Relaxed structures from a DFT study of the reaction O-H* + InCl3 → O-InCl2* + HCl (first ligand exchange) on amorphous InGaZnO4 with 6.9 OH per nm²

They can include metastable forms, forms that only their symmetry keeps from distorting, and reference structures, such as a clean host or a free molecule. Many lattices were held, and may come from another functional. Learned potentials proposed many of the starting structures, and made any amorphous part.

A slab (3 Cl, 12 Ga, 14 H, 13 In, 55 O and 12 Zn atoms), relaxed in r2SCAN+rVV10 with the first 49 atoms held:
109
Lattice="10.829 0 0 0.3179 10.7511 0 0 0 27.5" pbc="T T F"
H 6.159 1.301 6.038
H 9.985 6.903 6
O 6.706 1.677 6.732
H 1.831 8.44 6.737
O 10.09 6.826 6.95
O 8.868 9.608 7.05
H 6.772 5.285 7.134
O 2.513 8.651 7.381
H 3.297 10.146 7.561
Zn 3.717 7.121 7.902
Zn 6.086 3.032 8.03
O 6.423 4.947 7.963
O 2.601 5.678 8.016
In 7.698 0.346 8.124
Zn 0.766 6.134 8.088
Ga 9.493 8.29 8.071
O 3.888 10.652 8.162
O 5.386 7.717 8.442
O 4.489 2.702 9.114
O 0.259 7.92 9.051
O 1.716 3.176 9.243
Zn 1.709 9.127 9.236
Ga 4.83 9.322 9.173
O 7.258 2.042 9.269
In 2.622 1.39 9.402
H 9.552 5.044 9.396
O 10.501 5.272 9.447
O 6.345 10.305 9.376
O 8.415 7.617 9.45
In 3.377 4.463 9.578
In 6.727 6.307 9.645
O 9.246 10.389 9.787
O 0.994 0.127 9.881
O 3.435 8.629 10.243
In 5.629 1.426 10.6
O 8.09 4.944 10.619
O 4.987 5.459 10.582
Ga 10.218 0.599 10.681
O 9.913 2.411 10.734
Zn 8.079 2.971 10.749
In 10.23 7.105 10.838
In 7.68 9.351 10.783
In 0.573 3.853 10.89
O 3.678 0.929 11.12
O 2.184 5.177 11.183
Zn 4.381 7.154 11.381
O 6.287 7.765 11.385
O 6.467 2.804 11.964
Zn 2.419 8.977 11.968
O 0.555 8.517 11.882
O 6.605 0.083 11.985
O 1.541 2.355 12.126
O 10.404 5.539 12.216
Zn 5.663 4.567 12.283
Ga 8.676 4.985 12.438
O 9.961 0.348 12.534
O 8.751 8.313 12.491
Ga 2.902 1.185 12.883
O 3.306 7.315 12.907
Ga 7.082 7.532 13.071
Ga 10.277 9.339 13.11
O 8.915 3.312 13.213
O 7.173 5.708 13.232
In 2.294 5.43 13.28
O 3.046 10.095 13.342
In 10.765 2.18 13.473
In 6.543 1.276 13.614
O 4.227 4.558 13.599
O 4.459 1.644 13.916
O 6.001 8.519 14.173
Zn 4.062 8.568 14.216
O 1.646 1.341 14.476
O 0.976 4.056 14.55
Ga 4.728 3.265 14.78
O 1.251 6.621 14.761
O 10.742 9.613 14.875
O 6.606 2.97 15.041
Ga 8.415 3.38 15.018
O 7.398 0.067 15.135
H 1.791 7.315 15.213
Zn 1.844 10.31 15.209
O 9.729 2.118 15.457
O 9.125 4.962 15.614
Ga 6.972 9.216 15.566
O 2.765 8.658 15.71
Zn 9.214 0.328 15.808
Ga 0.246 5.365 15.763
O 8.261 7.952 15.857
In 1.561 2.565 16.133
O 3.651 3.216 16.316
Cl 4.815 6.228 16.348
Zn 10.286 8.482 16.4
H 3.145 8.61 16.595
Ga 8.599 6.362 16.708
H 3.677 4.084 16.754
O 1.427 0.676 17.029
O 10.401 6.696 17.018
O 5.688 9.262 16.952
O 1.006 4.299 17.188
O 10.019 10.126 17.438
H 6.793 5.112 17.549
H 5.791 10.047 17.507
H 0.669 0.445 17.588
O 7.323 5.82 17.948
H 0.698 4.441 18.088
H 9.351 9.971 18.122
In 5.865 7.476 18.249
Cl 7.76 8.604 19.258
Cl 4.091 7.411 19.764

A slab (3 Cl, 12 Ga, 14 H, 13 In, 55 O and 12 Zn atoms), relaxed in r2SCAN+rVV10 with the first 49 atoms held:
109
Lattice="10.829 0 0 0.3179 10.7511 0 0 0 27.5" pbc="T T F"
H 6.159 1.301 6.038
H 9.985 6.903 6
O 6.706 1.677 6.732
H 1.831 8.44 6.737
O 10.09 6.826 6.95
O 8.868 9.608 7.05
H 6.772 5.285 7.134
O 2.513 8.651 7.381
H 3.297 10.146 7.561
Zn 3.717 7.121 7.902
Zn 6.086 3.032 8.03
O 6.423 4.947 7.963
O 2.601 5.678 8.016
In 7.698 0.346 8.124
Zn 0.766 6.134 8.088
Ga 9.493 8.29 8.071
O 3.888 10.652 8.162
O 5.386 7.717 8.442
O 4.489 2.702 9.114
O 0.259 7.92 9.051
O 1.716 3.176 9.243
Zn 1.709 9.127 9.236
Ga 4.83 9.322 9.173
O 7.258 2.042 9.269
In 2.622 1.39 9.402
H 9.552 5.044 9.396
O 10.501 5.272 9.447
O 6.345 10.305 9.376
O 8.415 7.617 9.45
In 3.377 4.463 9.578
In 6.727 6.307 9.645
O 9.246 10.389 9.787
O 0.994 0.127 9.881
O 3.435 8.629 10.243
In 5.629 1.426 10.6
O 8.09 4.944 10.619
O 4.987 5.459 10.582
Ga 10.218 0.599 10.681
O 9.913 2.411 10.734
Zn 8.079 2.971 10.749
In 10.23 7.105 10.838
In 7.68 9.351 10.783
In 0.573 3.853 10.89
O 3.678 0.929 11.12
O 2.184 5.177 11.183
Zn 4.381 7.154 11.381
O 6.287 7.765 11.385
O 6.467 2.804 11.964
Zn 2.419 8.977 11.968
O 0.558 8.514 11.883
O 6.595 0.077 11.981
O 1.538 2.358 12.122
O 10.396 5.533 12.215
Zn 5.654 4.565 12.299
Ga 8.67 4.974 12.445
O 9.953 0.352 12.53
O 8.756 8.315 12.476
Ga 2.899 1.189 12.876
O 3.321 7.315 12.919
Ga 7.095 7.53 13.076
Ga 10.277 9.342 13.106
O 8.901 3.307 13.242
O 7.163 5.703 13.229
In 2.296 5.426 13.284
O 3.042 10.099 13.336
In 10.755 2.186 13.464
In 6.575 1.291 13.594
O 4.235 4.552 13.647
O 4.471 1.613 13.887
O 6.012 8.49 14.213
Zn 4.083 8.609 14.192
O 1.64 1.349 14.466
O 0.961 4.071 14.541
Ga 4.709 3.205 14.792
O 1.263 6.635 14.757
O 10.783 9.639 14.857
O 6.6 2.948 15.037
O 7.464 0.073 15.075
Ga 8.406 3.388 15.061
H 1.82 7.299 15.221
Zn 1.864 10.316 15.201
O 9.759 2.138 15.486
Ga 7.098 9.199 15.517
O 9.113 4.96 15.661
O 8.389 7.925 15.656
O 2.845 8.706 15.738
Zn 9.254 0.339 15.809
Ga 0.234 5.375 15.762
In 1.474 2.551 16.133
O 3.616 3.068 16.31
Cl 4.543 6.085 16.286
Zn 10.332 8.452 16.322
H 3.221 8.718 16.626
Ga 8.579 6.394 16.727
H 3.686 3.879 16.834
O 1.388 0.658 17.029
O 10.428 6.7 17.003
O 6.067 9.292 17.095
O 1.021 4.305 17.194
O 10.003 10.076 17.411
H 5.982 10.197 17.424
H 4.33 6.502 17.522
H 0.62 0.395 17.56
O 7.39 6.267 18.042
H 0.606 4.403 18.058
H 9.4 10.002 18.166
In 6.542 7.924 18.732
Cl 4.294 7.486 19.383
Cl 7.818 9.491 19.948

A slab (3 Cl, 12 Ga, 14 H, 13 In, 55 O and 12 Zn atoms), relaxed in r2SCAN+rVV10 with the first 49 atoms held:
109
Lattice="10.829 0 0 0.3179 10.7511 0 0 0 27.5" pbc="T T F"
H 6.159 1.301 6.038
H 9.985 6.903 6
O 6.706 1.677 6.732
H 1.831 8.44 6.737
O 10.09 6.826 6.95
O 8.868 9.608 7.05
H 6.772 5.285 7.134
O 2.513 8.651 7.381
H 3.297 10.146 7.561
Zn 3.717 7.121 7.902
Zn 6.086 3.032 8.03
O 6.423 4.947 7.963
O 2.601 5.678 8.016
In 7.698 0.346 8.124
Zn 0.766 6.134 8.088
Ga 9.493 8.29 8.071
O 3.888 10.652 8.162
O 5.386 7.717 8.442
O 4.489 2.702 9.114
O 0.259 7.92 9.051
O 1.716 3.176 9.243
Zn 1.709 9.127 9.236
Ga 4.83 9.322 9.173
O 7.258 2.042 9.269
In 2.622 1.39 9.402
H 9.552 5.044 9.396
O 10.501 5.272 9.447
O 6.345 10.305 9.376
O 8.415 7.617 9.45
In 3.377 4.463 9.578
In 6.727 6.307 9.645
O 9.246 10.389 9.787
O 0.994 0.127 9.881
O 3.435 8.629 10.243
In 5.629 1.426 10.6
O 8.09 4.944 10.619
O 4.987 5.459 10.582
Ga 10.218 0.599 10.681
O 9.913 2.411 10.734
Zn 8.079 2.971 10.749
In 10.23 7.105 10.838
In 7.68 9.351 10.783
In 0.573 3.853 10.89
O 3.678 0.929 11.12
O 2.184 5.177 11.183
Zn 4.381 7.154 11.381
O 6.287 7.765 11.385
O 6.467 2.804 11.964
Zn 2.419 8.977 11.968
O 0.554 8.528 11.875
O 6.551 0.066 11.982
O 1.539 2.353 12.247
O 10.417 5.514 12.207
Zn 5.698 4.607 12.264
O 8.76 8.301 12.412
O 9.977 0.363 12.533
Ga 8.69 4.963 12.462
Ga 2.925 1.224 12.841
O 3.281 7.36 12.907
Ga 10.22 9.343 13.066
O 8.893 3.24 13.169
O 7.168 5.707 13.201
Ga 7.126 7.553 13.151
In 2.265 5.471 13.271
O 2.972 10.17 13.326
In 6.61 1.32 13.563
In 10.758 2.171 13.584
O 4.23 4.618 13.573
O 4.43 1.669 13.94
O 5.904 8.443 14.191
Zn 4.025 8.629 14.246
O 1.037 4.076 14.562
Ga 4.786 3.35 14.736
O 1.133 6.654 14.696
O 1.517 1.301 14.775
O 10.699 9.623 14.819
Zn 1.761 10.18 14.949
O 7.459 0.06 14.983
O 6.598 2.969 14.99
Ga 8.382 3.398 14.994
H 4.5 0.397 15.125
O 9.108 5.048 15.246
H 1.667 7.347 15.165
O 8.198 7.982 15.31
O 9.664 2.166 15.508
Ga 6.828 9.337 15.532
Ga 10.951 5.408 15.697
O 2.623 8.589 15.676
Zn 9.171 0.368 15.813
O 4.979 10.404 15.765
In 1.751 2.771 16.174
Zn 10.113 8.459 16.249
O 3.788 3.465 16.298
Ga 8.331 6.405 16.285
H 2.874 8.582 16.615
O 10.11 6.7 16.895
H 4.286 3.194 17.096
O 6.949 5.637 17.127
O 0.821 4.364 17.16
O 9.994 10.079 17.358
O 2.333 1.294 17.617
H 6.423 6.264 17.635
In 4.171 0.123 17.739
Cl 6.679 9.131 17.807
H 1.619 0.755 17.988
H 0.505 4.515 18.055
H 9.358 10.046 18.08
Cl 5.483 1.923 18.522
Cl 3.259 9.135 18.789

A slab (3 Cl, 12 Ga, 14 H, 13 In, 55 O and 12 Zn atoms), relaxed in r2SCAN+rVV10 with the first 49 atoms held:
109
Lattice="10.829 0 0 0.3179 10.7511 0 0 0 27.5" pbc="T T F"
H 6.159 1.301 6.038
H 9.985 6.903 6
O 6.706 1.677 6.732
H 1.831 8.44 6.737
O 10.09 6.826 6.95
O 8.868 9.608 7.05
H 6.772 5.285 7.134
O 2.513 8.651 7.381
H 3.297 10.146 7.561
Zn 3.717 7.121 7.902
Zn 6.086 3.032 8.03
O 6.423 4.947 7.963
O 2.601 5.678 8.016
In 7.698 0.346 8.124
Zn 0.766 6.134 8.088
Ga 9.493 8.29 8.071
O 3.888 10.652 8.162
O 5.386 7.717 8.442
O 4.489 2.702 9.114
O 0.259 7.92 9.051
O 1.716 3.176 9.243
Zn 1.709 9.127 9.236
Ga 4.83 9.322 9.173
O 7.258 2.042 9.269
In 2.622 1.39 9.402
H 9.552 5.044 9.396
O 10.501 5.272 9.447
O 6.345 10.305 9.376
O 8.415 7.617 9.45
In 3.377 4.463 9.578
In 6.727 6.307 9.645
O 9.246 10.389 9.787
O 0.994 0.127 9.881
O 3.435 8.629 10.243
In 5.629 1.426 10.6
O 8.09 4.944 10.619
O 4.987 5.459 10.582
Ga 10.218 0.599 10.681
O 9.913 2.411 10.734
Zn 8.079 2.971 10.749
In 10.23 7.105 10.838
In 7.68 9.351 10.783
In 0.573 3.853 10.89
O 3.678 0.929 11.12
O 2.184 5.177 11.183
Zn 4.381 7.154 11.381
O 6.287 7.765 11.385
O 6.467 2.804 11.964
Zn 2.419 8.977 11.968
O 0.554 8.528 11.876
O 6.551 0.067 11.981
O 10.418 5.512 12.207
O 1.539 2.355 12.251
Zn 5.697 4.608 12.266
O 8.761 8.301 12.409
O 9.979 0.363 12.534
Ga 8.691 4.962 12.462
Ga 2.925 1.224 12.839
O 3.277 7.359 12.905
Ga 10.22 9.343 13.067
O 8.893 3.236 13.166
O 7.168 5.707 13.2
Ga 7.129 7.555 13.155
In 2.261 5.471 13.271
O 2.966 10.172 13.327
In 6.606 1.32 13.563
In 10.758 2.167 13.588
O 4.229 4.62 13.576
O 4.426 1.67 13.942
O 5.894 8.446 14.182
Zn 4.017 8.628 14.245
O 1.038 4.079 14.565
Ga 4.786 3.352 14.739
O 1.119 6.66 14.689
O 1.512 1.302 14.784
O 10.692 9.626 14.823
O 7.45 0.059 14.983
O 6.597 2.968 14.988
Ga 8.38 3.396 14.989
Zn 1.755 10.181 14.952
H 4.494 0.396 15.125
O 9.108 5.046 15.232
H 1.654 7.351 15.159
O 8.186 7.977 15.284
O 9.657 2.164 15.51
Ga 6.816 9.336 15.524
Ga 10.946 5.411 15.696
O 2.616 8.587 15.675
Zn 9.156 0.369 15.821
O 4.971 10.401 15.763
In 1.754 2.776 16.177
Zn 10.094 8.457 16.244
O 3.793 3.461 16.305
Ga 8.316 6.401 16.261
H 2.866 8.577 16.614
O 10.089 6.698 16.889
H 4.292 3.187 17.1
O 6.921 5.63 17.077
O 0.826 4.374 17.16
O 9.961 10.069 17.362
O 2.339 1.3 17.623
H 6.393 6.252 17.588
In 4.167 0.115 17.738
Cl 6.668 9.101 17.794
H 1.624 0.766 17.998
H 0.497 4.517 18.052
H 9.315 10.032 18.076
Cl 5.51 1.894 18.511
Cl 3.255 9.132 18.791

A slab (3 Cl, 12 Ga, 14 H, 13 In, 55 O and 12 Zn atoms), relaxed in r2SCAN+rVV10 with the first 49 atoms held:
109
Lattice="10.829 0 0 0.3179 10.7511 0 0 0 27.5" pbc="T T F"
H 6.159 1.301 6.038
H 9.985 6.903 6
O 6.706 1.677 6.732
H 1.831 8.44 6.737
O 10.09 6.826 6.95
O 8.868 9.608 7.05
H 6.772 5.285 7.134
O 2.513 8.651 7.381
H 3.297 10.146 7.561
Zn 3.717 7.121 7.902
Zn 6.086 3.032 8.03
O 6.423 4.947 7.963
O 2.601 5.678 8.016
In 7.698 0.346 8.124
Zn 0.766 6.134 8.088
Ga 9.493 8.29 8.071
O 3.888 10.652 8.162
O 5.386 7.717 8.442
O 4.489 2.702 9.114
O 0.259 7.92 9.051
O 1.716 3.176 9.243
Zn 1.709 9.127 9.236
Ga 4.83 9.322 9.173
O 7.258 2.042 9.269
In 2.622 1.39 9.402
H 9.552 5.044 9.396
O 10.501 5.272 9.447
O 6.345 10.305 9.376
O 8.415 7.617 9.45
In 3.377 4.463 9.578
In 6.727 6.307 9.645
O 9.246 10.389 9.787
O 0.994 0.127 9.881
O 3.435 8.629 10.243
In 5.629 1.426 10.6
O 8.09 4.944 10.619
O 4.987 5.459 10.582
Ga 10.218 0.599 10.681
O 9.913 2.411 10.734
Zn 8.079 2.971 10.749
In 10.23 7.105 10.838
In 7.68 9.351 10.783
In 0.573 3.853 10.89
O 3.678 0.929 11.12
O 2.184 5.177 11.183
Zn 4.381 7.154 11.381
O 6.287 7.765 11.385
O 6.467 2.804 11.964
Zn 2.419 8.977 11.968
O 0.56 8.514 11.879
O 6.574 0.061 11.996
O 1.534 2.353 12.12
O 10.4 5.537 12.214
Zn 5.661 4.566 12.293
Ga 8.678 4.97 12.447
O 9.952 0.346 12.528
O 8.76 8.318 12.472
Ga 2.894 1.193 12.873
O 3.307 7.317 12.904
Ga 7.11 7.531 13.059
Ga 10.288 9.34 13.107
O 8.905 3.296 13.211
O 7.173 5.706 13.24
In 2.296 5.423 13.285
O 3.064 10.1 13.329
In 10.761 2.177 13.48
In 6.545 1.271 13.61
O 4.279 4.637 13.689
O 4.452 1.66 13.885
O 6.002 8.394 14.247
Zn 4.085 8.605 14.168
O 1.655 1.338 14.467
O 0.974 4.039 14.537
Ga 4.736 3.247 14.787
O 1.262 6.588 14.764
O 10.789 9.632 14.857
O 6.605 2.942 15.018
Ga 8.409 3.358 15.031
O 7.375 0.059 15.148
H 1.807 7.28 15.208
Zn 1.874 10.309 15.213
O 9.717 2.083 15.44
O 9.112 4.942 15.586
H 6.199 6.06 15.623
Ga 7.044 9.167 15.564
O 8.42 7.987 15.68
O 2.822 8.651 15.687
Zn 9.216 0.296 15.796
Ga 0.207 5.331 15.765
In 1.595 2.564 16.126
O 3.68 3.194 16.328
Zn 10.344 8.425 16.322
O 6.562 6.018 16.521
Ga 8.492 6.368 16.62
H 3.131 8.563 16.595
H 3.725 4.04 16.817
O 1.501 0.658 17.016
O 10.372 6.663 16.957
O 5.879 8.982 17.031
O 0.761 4.146 17.212
O 10.063 10.075 17.405
H 0.75 0.427 17.581
Cl 3.508 6.048 17.62
H 5.743 9.723 17.637
H 1.13 4.566 17.996
In 5.63 7.108 18.127
H 9.485 9.998 18.17
Cl 7.964 6.54 18.92
Cl 5.013 8.354 20.036

A slab (3 Cl, 12 Ga, 14 H, 13 In, 55 O and 12 Zn atoms), relaxed in r2SCAN+rVV10 with the first 49 atoms held:
109
Lattice="10.829 0 0 0.3179 10.7511 0 0 0 27.5" pbc="T T F"
H 6.159 1.301 6.038
H 9.985 6.903 6
O 6.706 1.677 6.732
H 1.832 8.44 6.737
O 10.09 6.826 6.95
O 8.868 9.608 7.05
H 6.772 5.285 7.134
O 2.513 8.651 7.381
H 3.297 10.146 7.561
Zn 3.717 7.121 7.902
Zn 6.086 3.032 8.03
O 6.423 4.947 7.963
O 2.601 5.678 8.016
In 7.698 0.346 8.124
Zn 0.766 6.134 8.088
Ga 9.493 8.29 8.071
O 3.888 10.652 8.162
O 5.386 7.717 8.442
O 4.489 2.702 9.114
O 0.259 7.92 9.051
O 1.716 3.176 9.243
Zn 1.709 9.127 9.236
Ga 4.83 9.322 9.173
O 7.258 2.042 9.269
In 2.622 1.39 9.402
H 9.552 5.044 9.396
O 10.501 5.272 9.447
O 8.415 7.617 9.45
O 6.345 10.305 9.376
In 3.377 4.463 9.578
In 6.727 6.307 9.645
O 9.246 10.39 9.787
O 0.994 0.127 9.881
O 3.435 8.628 10.243
In 5.629 1.426 10.6
O 8.09 4.944 10.619
O 4.987 5.459 10.582
Ga 10.218 0.599 10.681
O 9.913 2.411 10.734
Zn 8.079 2.971 10.749
In 10.23 7.105 10.838
In 7.68 9.351 10.783
In 0.573 3.853 10.89
O 3.678 0.929 11.12
O 2.184 5.177 11.183
Zn 4.381 7.154 11.381
O 6.286 7.765 11.385
O 6.467 2.804 11.964
Zn 2.419 8.978 11.968
O 0.558 8.518 11.876
O 6.591 0.073 11.984
O 1.535 2.358 12.124
O 10.4 5.54 12.218
Zn 5.661 4.565 12.289
Ga 8.669 4.988 12.438
O 9.946 0.354 12.528
O 8.751 8.317 12.465
Ga 2.899 1.187 12.874
O 3.306 7.309 12.908
Ga 7.089 7.545 13.096
Ga 10.266 9.342 13.086
O 8.915 3.324 13.23
O 7.168 5.714 13.234
In 2.294 5.421 13.277
O 3.058 10.094 13.333
In 10.755 2.181 13.468
In 6.53 1.254 13.615
O 4.22 4.539 13.605
O 4.451 1.627 13.908
O 5.993 8.51 14.231
Zn 4.064 8.561 14.21
O 1.642 1.341 14.461
O 0.967 4.047 14.556
Ga 4.716 3.239 14.786
O 1.254 6.611 14.76
O 10.77 9.641 14.836
O 6.594 2.939 15.028
Ga 8.395 3.355 15.032
O 7.405 0.047 15.127
H 1.816 7.296 15.204
Zn 1.87 10.305 15.168
O 9.728 2.103 15.46
O 8.384 7.878 15.512
Ga 7.077 9.159 15.577
O 9.12 4.899 15.699
O 2.763 8.654 15.696
Zn 9.226 0.313 15.791
Ga 0.259 5.343 15.775
In 1.537 2.545 16.129
O 3.637 3.127 16.315
Cl 4.678 6.077 16.343
Zn 10.402 8.431 16.273
Ga 8.608 6.418 16.589
H 3.046 8.646 16.628
H 3.699 3.963 16.806
O 1.389 0.654 17
O 10.419 6.694 16.991
O 1.029 4.285 17.203
O 6.296 9.06 17.283
O 9.949 10.012 17.386
H 5.676 9.777 17.484
H 0.692 0.407 17.621
O 7.438 6.479 17.997
H 0.696 4.411 18.096
H 9.291 9.901 18.08
In 5.392 7.304 18.293
Cl 3.591 8.856 18.733
H 7.605 5.921 18.768
Cl 5.588 6.188 20.374

A slab (3 Cl, 12 Ga, 14 H, 13 In, 55 O and 12 Zn atoms), relaxed in r2SCAN+rVV10 with the first 49 atoms held:
109
Lattice="10.829 0 0 0.3179 10.7511 0 0 0 27.5" pbc="T T F"
H 6.159 1.301 6.038
H 9.985 6.903 6
O 6.706 1.677 6.732
H 1.831 8.44 6.737
O 10.09 6.826 6.95
O 8.868 9.608 7.05
H 6.772 5.285 7.134
O 2.513 8.651 7.381
H 3.297 10.146 7.561
Zn 3.717 7.121 7.902
Zn 6.086 3.032 8.03
O 6.423 4.947 7.963
O 2.601 5.678 8.016
In 7.698 0.346 8.124
Zn 0.766 6.134 8.088
Ga 9.493 8.29 8.071
O 3.888 10.652 8.162
O 5.386 7.717 8.442
O 4.489 2.702 9.114
O 0.259 7.92 9.051
O 1.716 3.176 9.243
Zn 1.709 9.127 9.236
Ga 4.83 9.322 9.173
O 7.258 2.042 9.269
In 2.622 1.39 9.402
H 9.552 5.044 9.396
O 10.501 5.272 9.447
O 6.345 10.305 9.376
O 8.415 7.617 9.45
In 3.377 4.463 9.578
In 6.727 6.307 9.645
O 9.246 10.389 9.787
O 0.994 0.127 9.881
O 3.435 8.629 10.243
In 5.629 1.426 10.6
O 8.09 4.944 10.619
O 4.987 5.459 10.582
Ga 10.218 0.599 10.681
O 9.913 2.411 10.734
Zn 8.079 2.971 10.749
In 10.23 7.105 10.838
In 7.68 9.351 10.783
In 0.573 3.853 10.89
O 3.678 0.929 11.12
O 2.184 5.177 11.183
Zn 4.381 7.154 11.381
O 6.287 7.765 11.385
O 6.467 2.804 11.964
Zn 2.419 8.977 11.968
O 0.556 8.522 11.883
O 6.547 0.067 11.975
O 1.528 2.362 12.241
O 10.417 5.516 12.21
Zn 5.685 4.607 12.275
Ga 8.689 4.961 12.44
O 8.773 8.302 12.397
O 9.977 0.361 12.532
Ga 2.905 1.224 12.835
O 3.282 7.371 12.911
Ga 10.232 9.344 13.078
O 8.912 3.265 13.186
O 7.179 5.685 13.212
Ga 7.152 7.535 13.155
In 2.249 5.496 13.267
O 2.943 10.177 13.325
In 6.566 1.306 13.566
In 10.756 2.151 13.582
O 4.217 4.634 13.596
O 4.414 1.681 13.918
O 5.894 8.4 14.163
Zn 4.024 8.674 14.258
O 1.005 4.083 14.577
Ga 4.757 3.341 14.736
O 1.094 6.66 14.678
O 1.552 1.323 14.756
O 10.709 9.663 14.835
O 7.427 0.052 14.964
O 6.577 2.973 15.006
Ga 8.371 3.364 14.988
Zn 1.785 10.205 15.002
H 4.411 0.417 15.124
H 1.637 7.353 15.144
O 8.216 7.927 15.195
O 9.659 2.134 15.497
O 9.057 4.978 15.453
Ga 6.85 9.285 15.475
Ga 10.95 5.408 15.718
O 2.584 8.564 15.681
O 4.885 10.348 15.655
Zn 9.118 0.371 15.851
In 1.729 2.775 16.177
Zn 10.138 8.475 16.225
O 3.795 3.395 16.33
Ga 8.365 6.464 16.318
H 2.847 8.501 16.615
O 10.149 6.732 16.897
H 4.273 2.967 17.067
O 0.877 4.4 17.175
O 6.593 9.199 17.348
O 6.908 6.443 17.389
O 9.625 9.976 17.371
H 6.546 8.257 17.628
In 4.811 10.442 17.728
Cl 2.061 0.992 17.899
H 8.796 9.844 17.85
H 0.603 4.545 18.084
H 6.9 5.792 18.095
Cl 5.583 1.665 18.453
Cl 3.687 8.646 18.772

A slab (2 Cl, 12 Ga, 13 H, 13 In, 55 O and 12 Zn atoms), relaxed in r2SCAN+rVV10 with the first 49 atoms held:
107
Lattice="10.829 0 0 0.3179 10.7511 0 0 0 27.5" pbc="T T F"
H 6.159 1.301 6.038
H 9.985 6.903 6
O 6.706 1.677 6.732
H 1.831 8.44 6.737
O 10.09 6.826 6.95
O 8.868 9.608 7.05
H 6.772 5.285 7.134
O 2.513 8.651 7.381
H 3.297 10.146 7.561
Zn 3.717 7.121 7.902
Zn 6.086 3.032 8.03
O 6.423 4.947 7.963
O 2.601 5.678 8.016
In 7.698 0.346 8.124
Zn 0.766 6.134 8.088
Ga 9.493 8.29 8.071
O 3.888 10.652 8.162
O 5.386 7.717 8.442
O 4.489 2.702 9.114
O 0.259 7.92 9.051
O 1.716 3.176 9.243
Zn 1.709 9.127 9.236
Ga 4.83 9.322 9.173
O 7.258 2.042 9.269
In 2.622 1.39 9.402
H 9.552 5.044 9.396
O 10.501 5.272 9.447
O 6.345 10.305 9.376
O 8.415 7.617 9.45
In 3.377 4.463 9.578
In 6.727 6.307 9.645
O 9.246 10.389 9.787
O 0.994 0.127 9.881
O 3.435 8.629 10.243
In 5.629 1.426 10.6
O 8.09 4.944 10.619
O 4.987 5.459 10.582
Ga 10.218 0.599 10.681
O 9.913 2.411 10.734
Zn 8.079 2.971 10.749
In 10.23 7.105 10.838
In 7.68 9.351 10.783
In 0.573 3.853 10.89
O 3.678 0.929 11.12
O 2.184 5.177 11.183
Zn 4.381 7.154 11.381
O 6.287 7.765 11.385
O 6.467 2.804 11.964
Zn 2.419 8.977 11.968
O 0.565 8.529 11.824
O 6.614 0.083 12.005
O 10.434 5.54 12.222
O 1.478 2.356 12.275
Zn 5.711 4.603 12.26
Ga 8.699 4.986 12.449
O 8.772 8.316 12.433
O 9.987 0.345 12.53
Ga 2.876 1.231 12.828
O 3.249 7.354 12.871
Ga 7.125 7.578 13.125
Ga 10.292 9.331 13.08
O 8.904 3.311 13.204
O 7.192 5.733 13.228
In 2.202 5.487 13.265
O 2.984 10.177 13.312
In 6.442 1.244 13.622
O 4.237 4.778 13.586
In 10.733 2.096 13.661
O 4.387 1.803 13.769
O 5.929 8.562 14.108
Zn 4.041 8.575 14.156
O 1.026 4.093 14.613
Ga 4.628 3.416 14.67
O 1.583 1.334 14.828
O 1.223 6.679 14.761
O 10.89 9.484 14.781
Ga 8.347 3.399 14.998
Zn 1.843 10.199 14.999
O 6.508 2.961 15.069
H 1.749 7.356 15.234
O 9.424 1.958 15.365
O 8.192 8.041 15.417
O 6.468 0.234 15.514
O 9.129 4.967 15.5
O 2.907 8.722 15.741
Ga 6.715 9.137 15.696
Ga 0.189 5.46 15.787
In 1.882 2.825 16.234
Zn 10.057 8.598 16.214
O 4.011 3.003 16.348
Ga 8.38 6.426 16.414
H 3.47 8.773 16.528
In 5.688 1.701 16.834
O 10.158 6.807 16.895
Zn 9.698 1.137 17.029
O 5.678 8.564 17.08
O 1.209 4.626 17.177
O 6.912 5.919 17.289
H 6.334 6.691 17.422
O 9.755 10.056 17.48
O 0.642 1.779 17.653
H 5.494 9.254 17.734
Cl 7.721 2.268 18.109
H 0.837 4.624 18.064
H 1.118 1.164 18.222
Cl 4.278 0.528 18.393
H 9.532 9.849 18.391
